Relaxed structures from a DFT study of Fe on Ir's site at the 1/2⟨110⟩ 60° dislocation in Ir (Fm-3m)

They can include metastable forms and reference structures, such as a clean host or a free molecule. Learned potentials proposed many of the starting structures, and made any amorphous part.

The defect in the dipole's cell (FeIr629, net moment 2 μB), relaxed in PBEsol with the first 417 atoms held:
630
Lattice="41.2196 0 -0.6772 1.2199 26.5685 0.7014 0 0 8.1259" pbc="T T T"
Ir 34.02 0.874 -0.262
Ir 29.19 1.041 -0.292
Ir 24.336 1.26 -0.314
Ir 38.848 0.854 -0.192
Ir 35.643 3.057 -0.193
Ir 30.854 3.17 -0.224
Ir 26.027 3.374 -0.24
Ir 32.51 5.323 -0.163
Ir 27.737 5.492 -0.171
Ir 22.82 5.698 -0.175
Ir 40.429 3.069 -0.131
Ir 37.247 5.254 -0.142
Ir 24.94 7.872 -0.109
Ir 20.484 8.04 -0.073
Ir 26.536 10.019 -0.053
Ir 16.011 7.983 0.024
Ir 21.998 10.23 -0.01
Ir 23.564 12.403 0.025
Ir 17.475 10.246 0.074
Ir 19.005 12.484 0.07
Ir 15.953 14.682 0.139
Ir 20.551 14.695 0.09
Ir 22.118 16.889 0.12
Ir 12.946 10.178 0.213
Ir 14.444 12.432 0.158
Ir 11.351 14.57 0.23
Ir 23.715 19.074 0.159
Ir 25.382 21.24 0.206
Ir 11.497 7.925 0.259
Ir 9.859 12.287 0.304
Ir 27.056 23.379 0.269
Ir 28.732 25.497 0.338
Ir 23.893 25.694 0.313
Ir 8.376 9.992 0.387
Ir 5.27 12.09 0.448
Ir 6.76 14.384 0.36
Ir 2.274 7.549 0.544
Ir 6.922 7.704 0.468
Ir 3.773 9.811 0.503
Ir 2.463 0.949 0.604
Ir 3.997 3.19 0.607
Ir 0.762 5.301 0.563
Ir 5.506 5.436 0.586
Ir 7.292 1.122 0.678
Ir 8.803 3.365 0.669
Ir 10.305 5.602 0.677
Ir 12.145 1.304 0.775
Ir 17.028 1.386 0.948
Ir 13.699 3.519 0.879
Ir 21.9 1.357 1.022
Ir 18.641 3.585 1.041
Ir 36.431 0.846 1.119
Ir 31.609 0.943 1.074
Ir 26.766 1.15 1.052
Ir 33.252 3.097 1.143
Ir 28.447 3.265 1.122
Ir 23.597 3.489 1.104
Ir 15.245 5.711 1.092
Ir 38.034 3.048 1.187
Ir 34.88 5.274 1.2
Ir 39.614 5.263 1.228
Ir 30.131 5.398 1.186
Ir 25.317 5.599 1.183
Ir 20.22 5.746 1.175
Ir 27.206 7.746 1.238
Ir 18.258 8.008 1.315
Ir 22.705 7.995 1.259
Ir 24.265 10.141 1.319
Ir 2.131 25.277 1.271
Ir 19.733 10.259 1.379
Ir 21.284 12.469 1.398
Ir 22.851 14.649 1.43
Ir 5.482 23.209 1.39
Ir 6.988 25.452 1.382
Ir 13.752 7.978 1.495
Ir 15.216 10.219 1.49
Ir 16.726 12.467 1.462
Ir 13.652 14.636 1.533
Ir 18.251 14.704 1.465
Ir 24.428 16.827 1.468
Ir 15.171 16.891 1.512
Ir 19.802 16.921 1.481
Ir 12.038 19.034 1.535
Ir 16.707 19.131 1.51
Ir 21.382 19.122 1.511
Ir 8.789 21.141 1.481
Ir 13.537 21.285 1.504
Ir 18.272 21.353 1.531
Ir 10.291 23.387 1.456
Ir 15.081 23.522 1.514
Ir 11.82 25.629 1.454
Ir 12.154 12.372 1.579
Ir 9.054 14.484 1.645
Ir 10.546 16.768 1.584
Ir 7.398 18.868 1.626
Ir 23.007 21.306 1.554
Ir 24.653 23.467 1.613
Ir 19.867 23.557 1.579
Ir 16.652 25.742 1.564
Ir 21.483 25.749 1.647
Ir 9.222 7.81 1.74
Ir 10.664 10.097 1.656
Ir 7.565 12.187 1.735
Ir 5.95 16.577 1.71
Ir 26.309 25.604 1.682
Ir 6.079 9.893 1.807
Ir 0.049 0.886 1.904
Ir 1.602 3.119 1.934
Ir 3.131 5.362 1.928
Ir 4.603 7.618 1.871
Ir 4.875 1.031 1.997
Ir 6.399 3.274 1.99
Ir 7.892 5.521 1.958
Ir 9.719 1.218 2.072
Ir 11.224 3.461 2.081
Ir 14.583 1.353 2.225
Ir 19.468 1.397 2.347
Ir 16.165 3.555 2.34
Ir 12.782 5.647 2.277
Ir 34.02 0.874 2.447
Ir 29.19 1.041 2.416
Ir 24.336 1.26 2.395
Ir 21.138 3.581 2.435
Ir 38.848 0.854 2.517
Ir 35.643 3.057 2.515
Ir 30.854 3.17 2.485
Ir 26.027 3.374 2.469
Ir 32.51 5.323 2.546
Ir 27.737 5.492 2.538
Ir 17.706 5.741 2.507
Ir 22.82 5.698 2.534
Ir 40.429 3.069 2.577
Ir 37.247 5.254 2.567
Ir 24.94 7.872 2.6
Ir 20.484 8.04 2.636
Ir 16.011 7.983 2.732
Ir 26.536 10.019 2.656
Ir 21.998 10.23 2.698
Ir 23.564 12.403 2.733
Ir 4.559 25.355 2.693
Ir 17.475 10.246 2.783
Ir 19.005 12.484 2.778
Ir 15.953 14.682 2.848
Ir 20.551 14.695 2.799
Ir 17.486 16.921 2.847
Ir 22.118 16.889 2.828
Ir 6.395 21.055 2.807
Ir 11.166 21.22 2.848
Ir 7.888 23.301 2.78
Ir 12.688 23.464 2.837
Ir 9.407 25.544 2.772
Ir 12.946 10.178 2.922
Ir 14.444 12.432 2.867
Ir 11.351 14.57 2.938
Ir 12.857 16.839 2.896
Ir 9.711 18.96 2.923
Ir 14.371 19.093 2.871
Ir 19.045 19.142 2.863
Ir 23.715 19.074 2.867
Ir 25.382 21.24 2.915
Ir 15.905 21.333 2.87
Ir 20.639 21.343 2.898
Ir 17.475 23.554 2.904
Ir 14.233 25.7 2.857
Ir 11.497 7.925 2.968
Ir 9.859 12.287 3.013
Ir 8.244 16.68 2.993
Ir 27.056 23.379 2.977
Ir 22.258 23.529 2.953
Ir 28.732 25.497 3.046
Ir 23.893 25.694 3.022
Ir 19.07 25.762 2.969
Ir 8.376 9.992 3.096
Ir 6.76 14.384 3.069
Ir 6.922 7.704 3.177
Ir 3.773 9.811 3.212
Ir 5.27 12.09 3.156
Ir 2.463 0.949 3.312
Ir 3.997 3.19 3.316
Ir 0.762 5.301 3.272
Ir 5.506 5.436 3.295
Ir 2.274 7.549 3.253
Ir 7.292 1.122 3.386
Ir 8.803 3.365 3.377
Ir 10.305 5.602 3.386
Ir 12.145 1.304 3.484
Ir 13.699 3.519 3.587
Ir 17.028 1.386 3.657
Ir 21.9 1.357 3.731
Ir 18.641 3.585 3.749
Ir 36.431 0.846 3.828
Ir 31.609 0.943 3.783
Ir 26.766 1.15 3.761
Ir 28.447 3.265 3.831
Ir 23.597 3.489 3.813
Ir 15.245 5.711 3.801
Ir 38.034 3.048 3.895
Ir 33.252 3.097 3.852
Ir 34.88 5.274 3.908
Ir 39.614 5.263 3.937
Ir 30.131 5.398 3.894
Ir 25.317 5.599 3.892
Ir 20.22 5.746 3.883
Ir 27.206 7.746 3.947
Ir 18.258 8.008 4.023
Ir 22.705 7.995 3.968
Ir 24.265 10.141 4.028
Ir 2.131 25.277 3.98
Ir 19.733 10.259 4.088
Ir 21.284 12.469 4.106
Ir 22.851 14.649 4.139
Ir 5.482 23.209 4.098
Ir 6.988 25.452 4.091
Ir 13.752 7.978 4.203
Ir 15.216 10.219 4.199
Ir 16.726 12.467 4.17
Ir 13.652 14.636 4.241
Ir 18.251 14.704 4.174
Ir 24.428 16.827 4.177
Ir 15.171 16.891 4.221
Ir 19.802 16.921 4.19
Ir 12.038 19.034 4.244
Ir 16.707 19.132 4.218
Ir 21.382 19.122 4.219
Ir 8.789 21.141 4.19
Ir 13.537 21.285 4.213
Ir 18.272 21.353 4.239
Ir 10.291 23.387 4.164
Ir 15.081 23.522 4.222
Ir 11.82 25.629 4.163
Ir 12.154 12.372 4.288
Ir 10.546 16.768 4.292
Ir 7.398 18.868 4.335
Ir 23.007 21.306 4.263
Ir 24.653 23.467 4.322
Ir 19.867 23.557 4.287
Ir 16.652 25.742 4.273
Ir 9.222 7.81 4.449
Ir 10.664 10.097 4.365
Ir 7.565 12.187 4.444
Ir 9.054 14.484 4.353
Ir 5.95 16.577 4.419
Ir 26.309 25.604 4.39
Ir 21.483 25.749 4.355
Ir 6.079 9.893 4.516
Ir 0.049 0.886 4.613
Ir 1.602 3.119 4.642
Ir 3.131 5.362 4.637
Ir 4.603 7.618 4.579
Ir 4.875 1.031 4.705
Ir 6.399 3.274 4.699
Ir 7.892 5.521 4.667
Ir 9.719 1.218 4.78
Ir 11.224 3.461 4.79
Ir 14.583 1.353 4.933
Ir 16.165 3.555 5.048
Ir 12.782 5.647 4.985
Ir 29.19 1.041 5.125
Ir 24.336 1.26 5.103
Ir 19.468 1.397 5.056
Ir 21.138 3.581 5.144
Ir 34.02 0.874 5.156
Ir 38.848 0.854 5.226
Ir 35.643 3.057 5.224
Ir 30.854 3.17 5.194
Ir 26.027 3.374 5.178
Ir 27.737 5.492 5.246
Ir 17.706 5.741 5.216
Ir 22.82 5.698 5.243
Ir 40.429 3.069 5.286
Ir 32.51 5.323 5.254
Ir 37.247 5.254 5.275
Ir 24.94 7.872 5.308
Ir 20.484 8.04 5.344
Ir 16.011 7.983 5.441
Ir 26.536 10.019 5.365
Ir 21.998 10.23 5.407
Ir 23.564 12.403 5.442
Ir 4.559 25.355 5.402
Ir 17.475 10.246 5.492
Ir 19.005 12.484 5.487
Ir 20.551 14.695 5.508
Ir 22.118 16.889 5.537
Ir 6.395 21.055 5.516
Ir 7.888 23.301 5.489
Ir 12.688 23.464 5.546
Ir 9.407 25.544 5.481
Ir 12.946 10.178 5.63
Ir 14.444 12.432 5.576
Ir 11.351 14.57 5.647
Ir 15.953 14.682 5.556
Ir 12.857 16.839 5.605
Ir 17.486 16.921 5.556
Ir 9.711 18.96 5.631
Ir 14.371 19.093 5.58
Ir 19.045 19.142 5.572
Ir 23.715 19.074 5.576
Ir 11.166 21.22 5.557
Ir 25.382 21.24 5.623
Ir 15.905 21.333 5.579
Ir 20.639 21.343 5.607
Ir 17.475 23.554 5.613
Ir 14.233 25.7 5.565
Ir 11.497 7.925 5.676
Ir 9.859 12.287 5.722
Ir 8.244 16.68 5.702
Ir 27.056 23.379 5.686
Ir 22.258 23.529 5.662
Ir 23.893 25.694 5.73
Ir 19.07 25.762 5.678
Ir 8.376 9.992 5.804
Ir 6.76 14.384 5.778
Ir 28.732 25.497 5.755
Ir 6.922 7.704 5.885
Ir 3.773 9.811 5.921
Ir 5.27 12.09 5.865
Ir 2.463 0.949 6.021
Ir 3.997 3.19 6.024
Ir 0.762 5.301 5.981
Ir 5.506 5.436 6.003
Ir 2.274 7.549 5.961
Ir 7.292 1.122 6.095
Ir 8.803 3.365 6.086
Ir 10.305 5.602 6.094
Ir 12.145 1.304 6.192
Ir 13.699 3.519 6.296
Ir 17.028 1.386 6.366
Ir 21.9 1.357 6.439
Ir 36.431 0.846 6.537
Ir 31.609 0.943 6.492
Ir 26.766 1.15 6.47
Ir 28.447 3.265 6.539
Ir 23.597 3.489 6.521
Ir 18.641 3.585 6.458
Ir 15.245 5.711 6.509
Ir 38.034 3.048 6.604
Ir 33.252 3.097 6.561
Ir 34.88 5.274 6.617
Ir 39.614 5.263 6.645
Ir 30.131 5.398 6.603
Ir 25.317 5.599 6.6
Ir 20.22 5.746 6.592
Ir 27.206 7.746 6.655
Ir 18.258 8.008 6.732
Ir 22.705 7.995 6.677
Ir 24.265 10.141 6.737
Ir 2.131 25.277 6.689
Ir 19.733 10.259 6.796
Ir 21.284 12.469 6.815
Ir 22.851 14.649 6.848
Ir 5.482 23.209 6.807
Ir 6.988 25.452 6.799
Ir 13.752 7.978 6.912
Ir 15.216 10.219 6.908
Ir 16.726 12.467 6.879
Ir 18.251 14.704 6.882
Ir 24.428 16.827 6.886
Ir 15.171 16.891 6.929
Ir 19.802 16.921 6.899
Ir 16.707 19.132 6.927
Ir 21.382 19.122 6.928
Ir 8.789 21.141 6.899
Ir 13.537 21.285 6.922
Ir 18.272 21.353 6.948
Ir 10.291 23.387 6.873
Ir 15.081 23.522 6.931
Ir 11.82 25.629 6.871
Ir 12.154 12.372 6.997
Ir 13.652 14.636 6.95
Ir 10.546 16.768 7.001
Ir 7.398 18.868 7.043
Ir 12.038 19.034 6.952
Ir 23.007 21.306 6.971
Ir 24.653 23.467 7.03
Ir 19.867 23.557 6.996
Ir 16.652 25.742 6.982
Ir 10.664 10.097 7.074
Ir 9.054 14.484 7.062
Ir 5.95 16.577 7.128
Ir 26.309 25.604 7.099
Ir 21.483 25.749 7.064
Ir 9.222 7.81 7.158
Ir 6.079 9.893 7.224
Ir 7.565 12.187 7.153
Ir 0.049 0.886 7.322
Ir 3.131 5.362 7.346
Ir 4.603 7.618 7.288
Ir 4.875 1.031 7.414
Ir 1.602 3.119 7.351
Ir 6.399 3.274 7.407
Ir 7.892 5.521 7.376
Ir 9.719 1.218 7.489
Ir 11.224 3.461 7.498
Ir 14.583 1.353 7.642
Ir 12.782 5.647 7.694
Ir 19.468 1.397 7.765
Ir 16.165 3.555 7.757
Ir 21.138 3.581 7.852
Ir 17.706 5.741 7.925
Ir 4.559 25.355 8.11
Ir 6.395 21.055 8.225
Ir 7.888 23.301 8.198
Ir 9.407 25.544 8.19
Ir 12.857 16.839 8.313
Ir 17.486 16.921 8.265
Ir 9.711 18.96 8.34
Ir 14.371 19.093 8.289
Ir 19.045 19.142 8.28
Ir 11.166 21.22 8.266
Ir 15.905 21.333 8.287
Ir 20.639 21.343 8.316
Ir 12.688 23.464 8.254
Ir 17.475 23.554 8.321
Ir 14.233 25.7 8.274
Ir 8.244 16.68 8.411
Ir 22.258 23.529 8.371
Ir 19.07 25.762 8.387
Ir 34.148 7.5 -0.119
Ir 38.821 7.469 -0.115
Ir 29.503 7.642 -0.119
Ir 35.734 9.697 -0.085
Ir 40.366 9.703 -0.111
Ir 31.117 9.815 -0.073
Ir 37.29 11.906 -0.064
Ir 38.817 14.135 -0.054
Ir 40.332 16.38 -0.074
Ir 41.801 18.626 -0.057
Ir 32.695 11.987 -0.032
Ir 28.119 12.183 -0.007
Ir 34.277 14.174 0.002
Ir 29.713 14.352 0.036
Fe 35.822 16.358 0.031
Ir 25.147 14.571 0.064
Ir 31.297 16.509 0.081
Ir 26.73 16.741 0.107
Ir 32.874 18.648 0.14
Ir 37.299 18.557 0.088
Ir 28.345 18.902 0.157
Ir 35.223 20.862 0.217
Ir 30.177 21.048 0.211
Ir 40.235 20.882 0.268
Ir 36.831 23.012 0.338
Ir 31.898 23.158 0.285
Ir 3.662 16.477 0.445
Ir 38.462 25.212 0.425
Ir 33.595 25.28 0.364
Ir 2.169 14.212 0.516
Ir 41.779 23.073 0.463
Ir 0.669 11.953 0.553
Ir 36.483 7.47 1.238
Ir 41.158 7.497 1.235
Ir 31.819 7.559 1.234
Ir 33.421 9.738 1.276
Ir 38.05 9.683 1.259
Ir 28.819 9.906 1.289
Ir 34.993 11.929 1.306
Ir 39.588 11.916 1.265
Ir 30.402 12.074 1.334
Ir 36.538 14.151 1.318
Ir 41.099 14.162 1.255
Ir 38.052 16.352 1.319
Ir 3.973 20.984 1.346
Ir 25.842 12.3 1.363
Ir 31.99 14.241 1.374
Ir 27.433 14.467 1.405
Ir 33.587 16.399 1.394
Ir 39.544 18.619 1.395
Ir 29.019 16.633 1.451
Ir 35.094 18.554 1.467
Ir 30.626 18.785 1.506
Ir 26.039 19 1.513
Ir 32.638 20.936 1.566
Ir 37.769 20.852 1.584
Ir 27.77 21.151 1.565
Ir 29.471 23.273 1.631
Ir 34.342 23.048 1.658
Ir 39.315 23.038 1.737
Ir 36.027 25.217 1.743
Ir 31.16 25.386 1.703
Ir 4.464 14.287 1.794
Ir 40.907 25.24 1.844
Ir 1.461 9.748 1.895
Ir 2.971 12.012 1.86
Ir 1.381 16.411 1.886
Ir 2.837 18.653 1.85
Ir 1.475 20.936 2.42
Ir 34.148 7.5 2.59
Ir 38.821 7.47 2.594
Ir 29.502 7.641 2.589
Ir 35.733 9.694 2.623
Ir 40.366 9.703 2.598
Ir 31.114 9.81 2.636
Ir 37.29 11.907 2.641
Ir 40.329 16.378 2.629
Ir 32.694 11.986 2.675
Ir 28.119 12.183 2.702
Ir 38.817 14.136 2.656
Ir 34.269 14.161 2.709
Ir 29.712 14.351 2.744
Ir 35.824 16.35 2.72
Ir 41.802 18.627 2.65
Ir 3.045 23.114 2.667
Ir 25.147 14.571 2.773
Ir 31.298 16.51 2.785
Ir 26.732 16.741 2.817
Ir 37.306 18.572 2.795
Ir 32.869 18.648 2.851
Ir 28.346 18.903 2.867
Ir 35.219 20.869 2.928
Ir 30.177 21.047 2.919
Ir 40.236 20.88 2.978
Ir 36.831 23.013 3.047
Ir 31.898 23.158 2.994
Ir 5.104 18.754 3.079
Ir 38.461 25.212 3.134
Ir 33.596 25.279 3.073
Ir 2.169 14.212 3.225
Ir 3.66 16.477 3.155
Ir 41.777 23.073 3.172
Ir 0.669 11.953 3.261
Ir 36.484 7.471 3.946
Ir 41.159 7.497 3.943
Ir 31.818 7.558 3.943
Ir 33.421 9.738 3.984
Ir 38.048 9.692 3.967
Ir 28.818 9.905 3.998
Ir 34.993 11.928 4.017
Ir 39.59 11.916 3.973
Ir 30.402 12.075 4.043
Ir 36.545 14.127 4.044
Ir 41.1 14.16 3.963
Ir 38.077 16.351 4.048
Ir 25.842 12.3 4.071
Ir 31.99 14.242 4.084
Ir 27.434 14.467 4.114
Ir 33.562 16.406 4.121
Ir 39.544 18.614 4.104
Ir 3.973 20.984 4.056
Ir 29.027 16.631 4.16
Ir 35.089 18.565 4.182
Ir 30.626 18.786 4.216
Ir 26.039 19 4.222
Ir 32.636 20.938 4.274
Ir 37.766 20.853 4.292
Ir 27.771 21.152 4.273
Ir 29.471 23.274 4.339
Ir 34.347 23.045 4.367
Ir 39.313 23.039 4.446
Ir 31.16 25.386 4.411
Ir 4.464 14.287 4.503
Ir 36.026 25.216 4.452
Ir 1.461 9.748 4.604
Ir 2.971 12.011 4.569
Ir 1.372 16.411 4.596
Ir 2.836 18.652 4.559
Ir 40.906 25.24 4.553
Ir 1.476 20.936 5.128
Ir 34.148 7.5 5.299
Ir 38.821 7.47 5.301
Ir 29.502 7.641 5.298
Ir 35.734 9.693 5.332
Ir 40.366 9.703 5.306
Ir 31.114 9.81 5.344
Ir 40.332 16.379 5.348
Ir 37.291 11.902 5.353
Ir 32.694 11.986 5.386
Ir 28.119 12.183 5.411
Ir 38.819 14.136 5.364
Ir 34.269 14.161 5.422
Ir 41.801 18.628 5.361
Ir 3.046 23.114 5.376
Ir 29.712 14.351 5.454
Ir 25.147 14.571 5.481
Ir 35.822 16.35 5.462
Ir 31.299 16.51 5.504
Ir 26.732 16.74 5.524
Ir 37.305 18.574 5.511
Ir 32.876 18.648 5.558
Ir 28.345 18.903 5.575
Ir 35.204 20.859 5.643
Ir 30.178 21.048 5.628
Ir 40.235 20.881 5.685
Ir 31.899 23.158 5.702
Ir 5.104 18.754 5.787
Ir 36.826 23.008 5.755
Ir 38.459 25.211 5.843
Ir 33.595 25.279 5.782
Ir 2.169 14.211 5.933
Ir 3.66 16.477 5.862
Ir 41.778 23.073 5.88
Ir 0.669 11.953 5.971
Ir 36.483 7.47 6.656
Ir 41.158 7.497 6.652
Ir 31.818 7.558 6.652
Ir 33.421 9.737 6.692
Ir 38.05 9.683 6.677
Ir 28.819 9.906 6.707
Ir 34.993 11.928 6.727
Ir 39.588 11.916 6.683
Ir 41.099 14.161 6.672
Ir 30.401 12.074 6.751
Ir 25.842 12.3 6.78
Ir 36.54 14.137 6.759
Ir 31.99 14.242 6.794
Ir 27.433 14.467 6.823
Ir 33.587 16.399 6.85
Ir 38.052 16.354 6.777
Ir 39.544 18.619 6.815
Ir 3.973 20.984 6.764
Ir 29.019 16.633 6.869
Ir 35.103 18.533 6.913
Ir 30.627 18.784 6.924
Ir 26.039 19 6.931
Ir 32.637 20.936 6.984
Ir 37.765 20.852 7.002
Ir 27.77 21.151 6.982
Ir 29.472 23.273 7.048
Ir 34.341 23.047 7.077
Ir 31.16 25.386 7.12
Ir 4.464 14.288 7.211
Ir 39.314 23.039 7.155
Ir 36.026 25.216 7.161
Ir 1.46 9.748 7.312
Ir 2.971 12.012 7.277
Ir 1.381 16.411 7.304
Ir 2.837 18.653 7.268
Ir 40.907 25.24 7.261
Ir 1.476 20.935 7.837
Ir 3.046 23.114 8.084
Ir 5.104 18.755 8.496
